Relaxed surfaces of CsGaTe2 (C2/c)

Miller indices refer to the conventional cell with roughly a = 8.2 Å, b = 13.3 Å, c = 6.6 Å, beta = 113.8°. A slab's termination, or an adsorbate's site, needn't be the most stable one. Unless it was free, the lattice is the bulk crystal's, which may come from another functional.

A (010) slab (4 Cs, 4 Ga and 8 Te atoms), relaxed in r2SCAN:
16
Lattice="6.7273 0 0 -3.2594 7.5173 0 0 0 26.5806" pbc="T T F"
Cs 1.682 0 8.286
Te 5.115 2.361 8.468
Te 1.717 5.156 8.468
Ga 3.416 3.759 9.918
Ga 0.052 3.759 9.958
Te 1.756 2.368 11.427
Te -1.652 5.149 11.427
Cs 5.046 0 11.744
Cs 3.416 3.759 14.837
Te -0.022 1.39 15.154
Te 0.126 6.127 15.154
Ga 1.682 0 16.623
Ga 5.046 0 16.663
Te 3.347 1.398 18.112
Te 3.485 6.12 18.112
Cs 0.052 3.759 18.295

A (110) slab (4 Cs, 4 Ga and 8 Te atoms), relaxed in r2SCAN:
16
Lattice="6.7273 0 0 1.734 7.6409 0 0 0 27.7244" pbc="T T F"
Cs 6.615 3.135 8.617
Te 1.618 6.816 8.612
Te 3.249 1.815 9.999
Ga 3.343 7.451 10.489
Ga 6.698 7.519 10.542
Te 5.058 5.566 11.2
Te 6.696 0.576 12.414
Cs 1.705 4.194 13.011
Cs 5.022 7.39 14.714
Te 5.024 3.367 15.31
Te 1.669 6.018 16.524
Ga 3.385 4.133 17.236
Ga 6.757 4.065 17.183
Te 1.744 2.128 17.725
Cs 5.105 0.808 19.107
Te 5.109 4.768 19.113

A (130) slab (6 Cs, 6 Ga and 12 Te atoms), relaxed in r2SCAN:
24
Lattice="6.7273 0 0 -1.5254 13.092 0 0 0 27.9819" pbc="T T F"
Te 6.645 0.295 8.147
Te 1.787 11.059 9.662
Ga 0.096 13.043 10.086
Ga 3.457 13.051 10.123
Cs -0.059 3.618 10.159
Cs 5.137 9.296 10.422
Te 3.29 1.901 10.72
Te 1.692 6.92 11.978
Te 5.171 12.743 12.141
Cs 1.723 10.836 13.556
Te 5.129 4.612 13.657
Ga 0.05 6.632 14.029
Ga 3.418 6.603 13.952
Te 5.066 8.623 14.325
Cs 1.745 2.399 14.426
Te 5.024 0.492 15.841
Te 1.776 6.315 16.004
Te 0.178 11.334 17.261
Cs 5.058 3.939 17.56
Cs 3.527 9.617 17.823
Ga 0.011 0.185 17.858
Ga 3.371 0.192 17.896
Te 1.681 2.176 18.319
Te 3.55 12.94 19.835

A (100) slab (6 Cs, 6 Ga and 12 Te atoms), relaxed in r2SCAN:
24
Lattice="6.7273 0 0 0 13.305 0 0 0 26.6963" pbc="T T F"
Te 3.352 1.478 8.258
Te 6.716 11.827 8.258
Ga 5.044 0.017 9.604
Ga 1.68 13.288 9.604
Cs 1.608 4.501 9.859
Cs 4.971 8.804 9.859
Te 0.016 1.409 11.112
Te 3.379 11.896 11.112
Te 4.935 5.215 11.909
Te 1.571 8.09 11.909
Cs 3.312 1.719 13.348
Ga 6.675 6.59 13.348
Ga 3.312 6.715 13.348
Cs 6.675 11.586 13.348
Te 1.688 5.215 14.787
Te 5.052 8.09 14.787
Te 6.607 1.409 15.585
Te 3.244 11.896 15.585
Cs 5.015 4.501 16.837
Cs 1.652 8.804 16.837
Ga 1.579 0.017 17.092
Ga 4.943 13.288 17.092
Te 3.271 1.478 18.439
Te 6.635 11.827 18.439
